Relaxed structures: amorphous Ge18As13Te69

A learned potential made each cell by melting and quenching, and set its density. DFT then relaxed only the atoms.

A cell of the glass (As10Ge14Te54), relaxed in r2SCAN-D3:
78
Lattice="13.9354 0 0 0 13.9354 0 0 0 13.9354" pbc="T T T"
Te 2.363 6.597 0.056
Te 6.862 2.788 0.334
Te 10.106 10.182 0.437
Te 13.643 12.864 0.399
Ge 8.715 12.462 0.585
Ge 5.84 7.638 0.963
Ge 12.792 10.522 1.027
Te 10.989 4.064 1.064
Ge 9.197 2.067 1.265
Te 4.625 5.391 1.447
Ge 9.086 5.844 1.648
As 1.759 3.234 2.332
Te 3.191 1.056 2.364
Te 3.09 10.609 2.417
Te 13.426 1.923 2.78
Ge 8.313 12.924 3.018
Te 2.259 8.034 3.081
Te 6.182 9.091 3.068
Te 7.223 4.935 3.297
Te 10.383 7.352 3.32
Te 13.111 10.174 3.599
Te 5.797 12.772 3.558
As 11.869 3.821 3.673
Te 13.636 5.803 3.729
Te 9.176 1.331 3.781
Ge 7.883 7.425 4.096
Ge 11.688 12.421 4.075
Te 9.332 10.98 4.356
Te 2.616 4.181 4.628
As 4.951 2.886 4.729
As 2.777 13.832 4.754
Te 2.85 8.657 5.727
Te 0.623 0.9 5.758
Ge 6.075 13.573 6.059
As 4.191 1.209 6.366
As 13.351 6.018 6.421
Te 7.83 7.747 6.671
Te 5.305 6.696 6.838
Te 11.795 12.427 6.846
Te 8.448 0.257 6.923
Te 9.585 4.167 6.864
Te 1.747 10.919 6.903
Te 12.293 3.684 6.985
Te 5.768 3.98 7.044
Ge 9.112 11.562 7.213
Te 13.045 10.033 7.342
Te 5.519 11.345 7.324
Te 1.667 5.295 7.644
Te 1.565 13.896 8.403
Te 11.183 7.343 8.899
As 9.383 5.474 9.156
Te 3.183 9.086 9.397
Te 1.19 7.23 9.618
Te 5.414 12.503 9.831
Te 0.508 1.98 9.975
Te 7.592 2.395 10.191
Te 9.062 8.575 10.296
Te 3.808 3.242 10.37
Te 12.197 0.45 10.529
Te 9.484 12.378 10.494
Te 6.128 4.668 10.732
Te 10.545 3.911 11.018
Te 5.17 7.96 11.037
Te 2.07 12.46 10.982
Ge 7.165 10.913 11.071
As 12.92 10.143 11.202
Te 12.971 5.09 11.628
Ge 10.522 10.309 11.641
Ge 13.567 12.481 11.741
As 6.858 1.033 12.345
Te 4.183 1.593 12.526
As 13.834 9.028 13.199
Ge 4.097 8.461 13.339
Te 10.037 0.441 13.358
Te 12.159 6.997 13.522
Te 8.021 7.084 13.529
Te 2.845 10.787 13.585
Te 6.405 11.716 13.598

A cell of the glass (As10Ge14Te54), relaxed in r2SCAN-D3:
78
Lattice="13.9354 0 0 0 13.9354 0 0 0 13.9354" pbc="T T T"
Ge 4.926 8.758 0.105
Ge 13.583 13.12 0.102
Ge 10.734 3.865 0.251
Ge 1.918 10.1 0.607
Te 9.32 1.744 0.702
Te 13.323 4.457 0.672
Te 4.274 11.129 1.01
As 7.95 11.512 1.137
Te 12.78 8.149 1.329
Te 1.392 0.509 1.587
Te 6.193 7.104 1.727
Te 11.674 12.467 1.671
Ge 4.359 5.192 1.881
Te 5.343 0.984 2.014
Te 9.59 5.463 1.983
Te 9.205 9.415 2.042
Te 0.661 9.565 2.826
Te 6.089 3.483 2.875
Te 2.121 5.617 3.151
As 8.34 12.964 3.2
Te 13.27 1.312 3.38
Ge 6.019 9.627 3.727
Te 10.457 3.87 4.076
Te 6.04 12.388 4.305
Te 3.529 9.591 4.767
Te 9.191 11.242 5.013
Te 2.923 1.971 5.133
As 11.163 7.674 5.068
Ge 2.904 7.089 5.201
Te 8.904 6.291 5.297
Te 11.948 11.54 5.313
Te 12.885 5.704 5.421
Ge 0.605 0.746 5.546
Te 8.161 2.163 5.58
Te 1.291 12.124 5.641
Te 6.925 8.339 6.037
As 4.195 0.006 6.51
Te 4.764 5.834 6.622
Te 0.72 7.574 6.56
Te 12.709 1.409 7.341
Te 11.228 8.858 7.428
Te 2.89 3.939 7.522
Te 6.229 1.226 7.554
Ge 11.802 12.871 7.622
Te 9.381 3.152 7.836
Te 6.31 10.502 8.044
Ge 1.586 11.917 8.272
As 7.12 4.349 8.501
Te 9.423 13.117 8.69
Te 2.829 0.244 8.792
Te 2.884 9.769 8.847
As 8.65 10.58 9.243
Te 10.604 6.951 9.348
Te 13.202 11.662 9.441
Te 7.892 6.698 9.455
Te 2.834 5.415 10.032
Te 5.553 12.559 10.208
Te 0.714 3.81 10.665
Te 6.778 2.991 10.777
Te 13.592 7.743 11.248
Ge 3.696 10.754 11.29
As 7.479 11.203 11.406
Te 5.877 9.023 11.528
Te 10.58 4.438 11.65
Ge 13.007 5.347 12.145
As 10.562 10.195 12.142
Te 13.179 0.984 12.166
Te 9.577 0.315 12.279
Te 2.947 0.26 12.53
Te 6.536 4.967 12.645
As 0.6 11.228 12.804
As 1.308 2.351 13.149
Ge 12.754 9.529 13.062
Te 5.642 0.693 13.188
Te 3.843 4.586 13.307
Te 2.575 7.9 13.29
Te 9.292 8.283 13.405
Ge 9.976 12.04 13.702

A cell of the glass (As10Ge14Te54), relaxed in r2SCAN-D3:
78
Lattice="13.9354 0 0 0 13.9354 0 0 0 13.9354" pbc="T T T"
Ge 10.464 8.047 0.347
Te 7.012 11.938 0.432
Te 1.375 11.69 0.74
Te 2.258 1.929 0.879
Te 12.953 8.581 0.958
As 4.532 0.699 1.084
Ge 11.451 2.28 1.089
Ge 13.505 6.017 1.206
Te 11.707 12.513 1.298
Te 8.894 1.956 1.517
Ge 3.4 12.666 2.089
As 12.931 0.705 2.272
Te 11.432 4.69 2.326
Te 5.334 6.311 2.349
Te 8.948 8.936 2.272
Te 5.238 10.736 2.325
As 3.027 7.499 2.368
Te 1.512 5.37 2.786
Te 5.605 1.675 3.304
Te 0.549 11.002 3.333
As 9.01 12.416 3.397
Ge 9.475 0.883 3.82
As 2.091 13.046 4.161
Ge 9.737 7.668 4.398
As 11.876 0.899 4.467
Te 12.251 7.055 4.576
Te 3.153 9.09 4.581
Te 3.478 2.631 4.811
Te 12.501 3.399 4.812
Te 6.788 12.009 4.802
Te 8.379 5.515 4.988
Ge 5.758 6.016 4.964
Te 10.847 11.706 5.166
Te 8.225 2.123 5.761
Te 5.537 8.435 5.945
Te 3.585 12.03 5.972
Te 9.455 9.582 6.339
Te 2.201 5.388 6.494
Ge 4.658 4.28 6.583
Ge 11.972 8.597 6.885
Te 7.661 13.616 6.949
Te 13.602 10.738 7.037
Te 1.049 1.193 7.252
Te 7.197 7.206 8.531
As 0.942 8.017 8.5
Te 2.26 13.071 8.635
Te 12.589 0.939 8.743
Te 5.256 1.788 8.862
Te 12.878 5.071 8.88
Te 6.119 11.582 8.866
Ge 12.626 12.161 9.004
As 1.56 5.606 9.055
Te 10.069 11.62 9.224
Te 12.429 7.849 9.549
Te 9.389 0.44 9.616
Te 5.098 6.104 9.901
Te 8.708 3.796 9.959
Ge 6.139 3.704 10.401
Te 1.907 9.652 10.351
Ge 5.712 13.654 10.447
Te 1.986 2.618 10.588
Te 9.042 6.514 10.571
Te 5.48 9.816 10.967
As 1.557 0.099 11.099
Te 13.528 10.865 11.209
Te 7.895 13.845 11.947
Te 3.754 13.107 12.141
Te 9.825 9.656 12.284
Te 12.354 2.061 12.608
Te 13.571 5.315 12.609
Te 11.277 13.392 12.592
Ge 3.123 3.338 12.805
Te 2.379 5.83 12.775
Ge 7.245 9.728 12.936
Te 5.729 3.386 12.953
Te 10.187 5.587 13.518
As 6.053 7.639 13.477
Te 3.986 9.074 13.661

A cell of the glass (As10Ge14Te53), relaxed in r2SCAN-D3:
77
Lattice="13.8695 0 0 0 13.8695 0 0 0 13.8695" pbc="T T T"
Te 5.82 13.017 0.081
Te 7.117 2.154 0.247
Ge 0.404 6.73 0.153
Te 11.179 4.506 0.328
Te 8.947 8.066 0.398
Te 12.94 8.938 0.519
As 2.779 7.131 0.744
Te 3.186 4.536 1.109
As 13.128 5.405 1.874
As 8.507 6.009 1.909
As 0.895 3.521 1.981
Te 9.659 12.409 2.009
Ge 11.218 0.629 2.131
Te 13.825 11.788 2.212
Te 6.813 10.086 2.715
Te 4.52 1.717 2.867
Te 9.305 2.321 2.953
Te 6.429 7.247 3.099
As 5.831 13.371 3.434
Te 13.488 0.341 3.476
Te 3.6 9.151 3.496
Te 11.195 8.728 3.554
Ge 8.269 0.014 3.712
Te 1.208 7.828 4.098
Te 6.442 4.262 4.281
Te 10.662 4.707 4.769
Te 2.966 2.192 5.143
Te 10.643 10.748 5.387
Te 12.067 6.98 5.56
Ge 4.173 4.446 5.787
Ge 2.467 6.383 5.908
Ge 3.978 10.049 5.925
Ge 5.37 13.119 5.868
Ge 8.294 5.052 6.033
Te 13.146 11.662 6.131
Te 7.978 7.614 6.238
Te 8.986 13.595 6.212
Te 6.454 10.764 6.264
Te 2.855 12.407 6.262
Te 6.687 1.073 7.228
Te 0.391 2.951 7.425
Te 3.454 8.12 7.603
Te 0.604 5.682 7.684
Ge 10.957 3.797 7.99
Te 8.285 3.803 8.312
Te 4.622 4.646 8.354
Te 13.768 10.349 8.53
Ge 9.021 7.841 8.601
Te 9.534 10.38 8.655
Te 3.99 2.027 8.887
Ge 12.165 12.458 9.155
Te 11.075 6.341 9.286
Te 4.619 12.709 9.715
Te 0.619 13.646 9.821
Ge 13.697 2.223 9.903
Te 11.195 2.582 10.372
Te 5.267 10.155 10.456
Te 7.62 7.332 10.729
Te 8.746 13.409 10.813
As 8.924 10.803 11.171
As 9.38 5.453 11.267
As 2.843 9.463 11.432
Te 13.867 6.049 11.501
Ge 6.224 13.714 11.47
Te 5.562 2.335 11.613
Te 1.412 3.608 11.641
Te 13.083 9.418 11.606
Te 11.376 11.596 11.946
Te 3.903 7.177 12.245
As 10.778 6.73 12.882
Te 12.031 0.968 13.527
As 0.727 12.337 13.544
Te 2.388 0.466 13.737
Ge 0.472 2.216 13.804
Te 7.143 4.951 13.75
Te 6.361 10.239 13.78
Te 2.752 10.586 13.806

A cell of the glass (As10Ge14Te54), relaxed in r2SCAN-D3:
78
Lattice="13.9354 0 0 0 13.9354 0 0 0 13.9354" pbc="T T T"
Te 6.039 0.199 0.044
Te 13.125 10.418 0.137
Te 9.402 9.491 0.395
Te 13.399 0.375 0.548
Ge 0.168 2.901 0.454
Te 3.636 12.676 0.682
As 10.121 13.41 0.73
Te 7.96 11.878 1.042
Te 6.856 5.987 1.161
Te 2.714 2.751 1.251
Te 1.68 10.046 1.442
Te 10.154 3.688 1.856
Te 11.142 7.88 1.9
Te 5.149 9.68 1.907
Ge 9.805 1.167 2.574
Te 6.791 3.41 2.578
Te 12.862 3.841 2.587
Ge 5.315 7.21 2.807
Te 2.754 6.715 2.957
As 9.257 7.16 3.602
Te 3.756 13.863 3.762
Te 7.595 0.778 3.897
Te 10.895 11.061 3.881
As 1.108 0.593 4.065
Te 2.603 4.287 4.221
Te 11.787 0.855 4.29
Te 0.538 11.924 4.281
Te 13.485 8.28 4.435
As 3.141 11.466 4.768
Ge 9.167 9.336 4.941
Ge 6.962 4.449 5.04
Te 6.998 10.859 5.148
Te 6.356 7.024 5.23
Te 10.963 6.1 5.323
As 10.066 13.104 5.36
Ge 12.442 10.203 6.141
Te 9.275 3.971 6.153
Te 1.571 8.208 6.371
Te 1.5 1.559 6.493
Te 13.057 3.095 6.714
Te 5.323 3.155 6.668
Te 3.359 5.06 6.857
Te 3.441 12.086 7.339
Te 10.179 8.813 7.39
Te 11.503 12.776 7.617
Ge 7.253 11.576 7.665
Te 6.302 0.052 7.976
Te 0.798 12.468 8.1
Te 0.335 9.609 8.432
Ge 9.599 11.196 8.457
Te 13.447 5.15 8.556
Te 6.961 5.955 8.817
Te 8.637 1.247 8.949
Te 5.812 9.979 9.24
Te 2.384 2.781 9.818
As 7.848 8.226 9.804
Te 12.472 1.284 10.237
Ge 12.657 3.851 10.755
Te 3.071 6.821 10.764
Te 13.242 7.408 10.827
Ge 5.578 5.898 11.022
Te 9.559 11.355 11.063
Ge 8.373 13.786 11.124
Te 10.157 4.45 11.235
As 5.938 13.543 11.359
Te 10.586 7.202 11.543
Te 2.572 0.719 11.595
Te 13.684 11.413 11.567
Ge 2.174 4.559 11.754
Ge 6.367 11.026 11.806
Ge 0.055 0.073 11.974
Te 5.673 3.54 12.17
Te 7.04 7.67 12.302
Te 3.612 10.918 12.292
As 13.862 4.778 12.703
Te 9.335 1.358 13.013
As 3.758 4.587 13.657
As 3.534 8.8 13.915

A cell of the glass (As10Ge14Te53), relaxed in r2SCAN-D3:
77
Lattice="13.8695 0 0 0 13.8695 0 0 0 13.8695" pbc="T T T"
Te 12.542 5.649 0.101
Te 8.941 8.181 0.232
Te 12.252 2.204 0.501
Te 6.698 11.042 0.69
Te 12.792 9.709 0.848
Te 5.057 4.025 0.853
Ge 12.796 13.501 0.888
As 4.889 12.864 1.045
As 7.489 6.125 1.203
Ge 11.228 7.604 1.243
Te 10.537 12.299 1.475
Te 1.344 8.549 1.551
Te 4.029 6.498 1.688
As 9.301 0.716 1.876
Te 9.134 4.584 2.53
Te 4.042 2.174 2.801
Te 0.675 13.055 2.75
As 6.138 7.174 3.106
Te 7.303 13.461 3.12
Ge 10.584 6.557 3.42
Te 1.963 3.741 3.511
Te 4.174 11.126 3.849
Te 11.688 2.766 4.07
Te 12.765 5.35 4.242
Te 0.925 8.248 4.424
Te 12.05 9.854 4.376
Te 9.223 10.071 4.582
Te 5.854 5.089 4.704
Ge 12.828 12.822 4.818
Te 7.406 1.729 5.058
As 8.965 7.533 5.075
Te 3.483 8.929 5.3
Ge 3.223 5.256 5.448
Te 3.733 13.422 5.363
Te 9.653 0.08 5.583
Te 13.338 1.721 6.036
Te 0.617 11.781 6.678
Te 8.159 4.077 6.95
As 12.791 9.834 6.936
Te 3.907 3.006 6.956
Te 5.93 13.187 7.028
Te 10.632 7.126 7.056
Ge 11.119 1.189 7.457
Te 10.592 11.16 7.947
Ge 5.786 4.611 8.315
Te 7.109 9.712 8.422
Te 3.851 6.791 8.455
Te 0.076 4.448 8.572
As 1.411 8.12 8.742
Te 10.117 3.201 8.761
Te 4.454 11.523 8.79
Ge 2.225 3.103 9.015
Ge 9.146 8.1 8.985
Te 1.576 0.584 9.167
Te 11.693 13.297 9.328
Ge 5.824 7.891 9.836
Te 7.679 13.835 9.894
Te 11.128 9.375 10.241
Ge 0.571 6.389 10.287
Te 1.494 10.118 10.344
Te 7.881 6.283 10.358
Te 5.741 3.407 10.749
As 5.454 12.773 10.974
Ge 3.219 3.684 11.223
Te 12.003 6.576 11.411
Ge 0.629 0.92 11.562
Te 12.349 2.404 11.576
As 6.915 10.918 11.917
Te 9.153 13.002 12.093
Te 2.304 5.968 12.186
Te 5.215 8.803 12.248
Te 13.524 12.494 12.419
Ge 2.577 9.469 12.748
Te 2.445 1.991 13.107
Te 2.955 12.154 13.233
As 8.499 1.298 13.439
Te 5.893 1.082 13.486
